Relaxed point defects in CeSc2In9B12O36 (P3)

Each is one defect in a periodic cell, named by the atoms that it adds and removes. Nearby atoms may have rearranged, and its site needn't be the most stable one. Unless it was free, the lattice is the bulk crystal's, which may come from another functional.

One O vacancy (B48Ce4In36O143Sc8, net moment 4 μB), relaxed in r2SCAN:
239
Lattice="-9.7 0 0 4.85 -8.4005 0 0 0 31.3555" pbc="T T T"
Ce -9.59 -0.091 0.04
Ce -5.012 -0.019 0.003
O -3.777 -6.672 1.389
O 3.054 -8.29 1.52
B 2.434 -7.064 1.54
O 1.068 -6.961 1.515
B -2.432 -6.913 1.545
O -1.554 -5.865 1.471
O 3.213 -5.928 1.514
O 0.686 -4.096 1.459
O -4.432 -4.027 1.508
B 0.058 -2.881 1.53
O -1.318 -2.755 1.469
O -6.203 -2.485 1.516
O -3.96 -1.701 1.489
O -1.976 -8.199 1.596
B -4.856 -2.725 1.574
O 0.808 -1.73 1.595
Sc -4.877 -5.598 2.822
Sc 0.065 -5.609 2.766
Sc -2.365 -1.424 2.795
Sc -7.293 -1.375 2.876
O -0.662 -7.207 4.048
O -3.086 -5.415 4.014
O -5.883 -4.165 4.046
B -2.4 -4.213 4.028
O -1.018 -4.197 4.03
O -3.107 -3.025 4.029
O -3.433 -0.005 4.047
B -4.852 -8.387 4.079
O -3.473 -8.349 4.074
O 4.138 -7.203 4.057
O 1.771 -5.404 4.056
B -7.265 -4.194 4.068
O 1.726 -3.011 4.083
O -5.506 -1.199 4.058
O -0.662 -1.199 4.076
B -4.815 0 4.051
Sc -2.39 -6.983 5.301
Sc 2.423 -7.003 5.31
Sc -4.823 -2.791 5.303
Sc 0.002 -2.81 5.314
O -4.106 -6.769 6.563
O 0.732 -6.771 6.578
O -6.215 -5.637 6.566
B -4.835 -5.597 6.57
O -1.367 -5.626 6.571
B 0.013 -5.593 6.583
O -4.179 -4.381 6.561
O 0.671 -4.381 6.578
O -6.528 -2.566 6.57
O -1.693 -2.57 6.573
O -8.641 -1.442 6.572
B -7.261 -1.395 6.576
O -3.793 -1.431 6.573
B -2.413 -1.392 6.581
O -6.611 -0.176 6.568
O -1.758 -0.178 6.578
In -4.833 -8.391 7.842
In -7.257 -4.19 7.845
In 0.007 -8.394 7.851
In -2.418 -4.191 7.851
O -3.105 -8.18 9.144
O 1.742 -8.179 9.145
B -2.415 -6.988 9.144
O -1.038 -6.989 9.144
B 2.436 -6.988 9.142
O 3.814 -6.993 9.142
O -3.103 -5.794 9.145
O 1.751 -5.793 9.144
O -5.528 -3.98 9.143
O -0.682 -3.979 9.144
B -4.839 -2.787 9.145
O -3.462 -2.789 9.145
B 0.011 -2.788 9.143
O 1.389 -2.793 9.145
O -5.528 -1.594 9.148
O -0.674 -1.593 9.144
In -4.844 -5.587 10.436
In 0.01 -5.584 10.435
In -7.269 -1.386 10.437
In -2.414 -1.383 10.436
B -4.844 -8.383 11.729
O -1.372 -8.383 11.728
B 0.006 -8.383 11.728
O 3.479 -8.382 11.729
O -4.154 -7.191 11.728
O 0.694 -7.19 11.728
O -6.58 -5.376 11.728
O -1.729 -5.375 11.726
B -7.269 -4.183 11.728
O -3.797 -4.183 11.727
B -2.419 -4.183 11.727
O 1.054 -4.183 11.729
O -6.58 -2.99 11.728
O -1.731 -2.99 11.728
O -9.006 -1.176 11.728
O -4.154 -1.175 11.727
In -2.419 -6.979 13.02
In 2.429 -6.98 13.021
In -4.844 -2.78 13.02
In 0.004 -2.78 13.021
O -5.535 -6.769 14.312
O -0.685 -6.769 14.312
B -4.846 -5.576 14.312
O -3.469 -5.576 14.312
B 0.004 -5.576 14.313
O 1.381 -5.576 14.313
O -5.536 -4.384 14.313
O -0.686 -4.384 14.314
O -7.961 -2.569 14.312
O -3.11 -2.569 14.312
B -7.271 -1.376 14.312
O -5.894 -1.377 14.312
B -2.421 -1.376 14.313
O -1.044 -1.376 14.312
O -7.96 -0.183 14.313
O -3.111 -0.184 14.313
In -4.848 -8.374 15.605
In 0.001 -8.375 15.605
In -7.274 -4.173 15.605
In -2.424 -4.174 15.606
O -1.737 -8.164 16.896
O 3.113 -8.164 16.895
O -3.804 -6.971 16.896
B -2.426 -6.972 16.897
O 1.046 -6.972 16.897
B 2.424 -6.972 16.896
O -1.737 -5.779 16.897
O 3.112 -5.779 16.897
O -4.163 -3.964 16.896
O 0.688 -3.964 16.897
O -6.229 -2.771 16.898
B -4.851 -2.771 16.898
O -1.379 -2.77 16.898
B -0.001 -2.771 16.898
O -4.162 -1.579 16.898
O 0.688 -1.579 16.898
In -4.854 -5.569 18.189
In -0.002 -5.57 18.19
In -7.277 -1.368 18.191
In -2.428 -1.366 18.19
B -4.855 -8.365 19.481
O -3.477 -8.364 19.48
B -0.003 -8.365 19.484
O 1.374 -8.364 19.484
O -5.545 -7.173 19.48
O -0.693 -7.173 19.483
O -3.119 -5.356 19.479
O 1.733 -5.357 19.482
B -7.278 -4.165 19.483
O -5.901 -4.166 19.482
B -2.429 -4.164 19.479
O -1.052 -4.166 19.479
O -7.966 -2.972 19.485
O -3.117 -2.971 19.482
O -5.541 -1.159 19.483
O -0.692 -1.158 19.48
In -2.434 -6.959 20.772
In 2.421 -6.96 20.779
In -4.854 -2.765 20.775
In -0.008 -2.766 20.771
O -4.177 -6.754 22.056
O 0.683 -6.754 22.072
B -4.862 -5.558 22.067
O -1.383 -5.561 22.065
B -0.006 -5.562 22.068
O -6.239 -5.55 22.07
O -4.167 -4.368 22.07
O 0.682 -4.367 22.068
O -1.745 -2.552 22.064
O -6.587 -2.55 22.075
O -8.659 -1.368 22.063
B -7.282 -1.361 22.065
O -3.812 -1.36 22.068
B -2.435 -1.359 22.065
O -6.597 -0.167 22.06
O -1.743 -0.169 22.064
In -4.851 -8.367 23.352
In -0.022 -8.365 23.357
In -2.426 -4.154 23.358
In -7.293 -4.141 23.368
O -3.107 -8.16 24.632
O 1.711 -8.142 24.639
B -2.429 -6.962 24.641
B 2.408 -6.956 24.633
O 3.782 -6.963 24.617
O -3.119 -5.771 24.622
O -0.685 -3.942 24.646
O -3.492 -2.752 24.646
O -1.051 -6.966 24.66
O 1.735 -5.755 24.66
O -5.56 -3.945 24.665
B -4.87 -2.752 24.663
B -0.002 -2.745 24.665
O 1.376 -2.737 24.682
O -5.556 -1.557 24.683
O -0.7 -1.555 24.66
In -4.869 -5.581 25.905
In 0 -5.561 25.939
In -2.462 -1.337 25.93
In -7.28 -1.314 26
O -4.175 -7.204 27.097
O 3.442 -8.367 27.224
B 4.822 -8.369 27.195
O -1.715 -5.335 27.201
O -3.79 -4.186 27.174
B -2.41 -4.159 27.174
O 1.051 -4.161 27.238
O -1.764 -2.946 27.207
B -0.047 -8.331 27.295
O 0.67 -7.153 27.251
O -6.558 -5.327 27.295
B -7.277 -4.15 27.266
O -6.598 -2.95 27.3
O -9.028 -1.157 27.275
O -4.196 -1.127 27.255
O -1.419 -8.329 27.366
In 2.41 -6.961 28.525
In -4.774 -2.815 28.466
In -0.041 -2.774 28.513
In -2.555 -6.816 28.647
B -4.553 -5.836 29.642
O -5.486 -6.811 29.775
B 0.028 -5.519 29.825
O 1.411 -5.54 29.839
O -0.679 -4.338 29.834
O -3.142 -2.473 29.816
O -1.059 -1.373 29.805
B -2.426 -1.305 29.798
O -0.684 -6.687 29.866
O -4.861 -4.543 29.929
O -8.159 -2.518 29.949
B -7.231 -1.515 29.918
O -3.079 -0.1 29.872
O -5.899 -1.877 30.006
O -7.574 -0.201 30.064
Ce -7.002 -4.189 31.331
Ce -2.553 -4.191 31.347
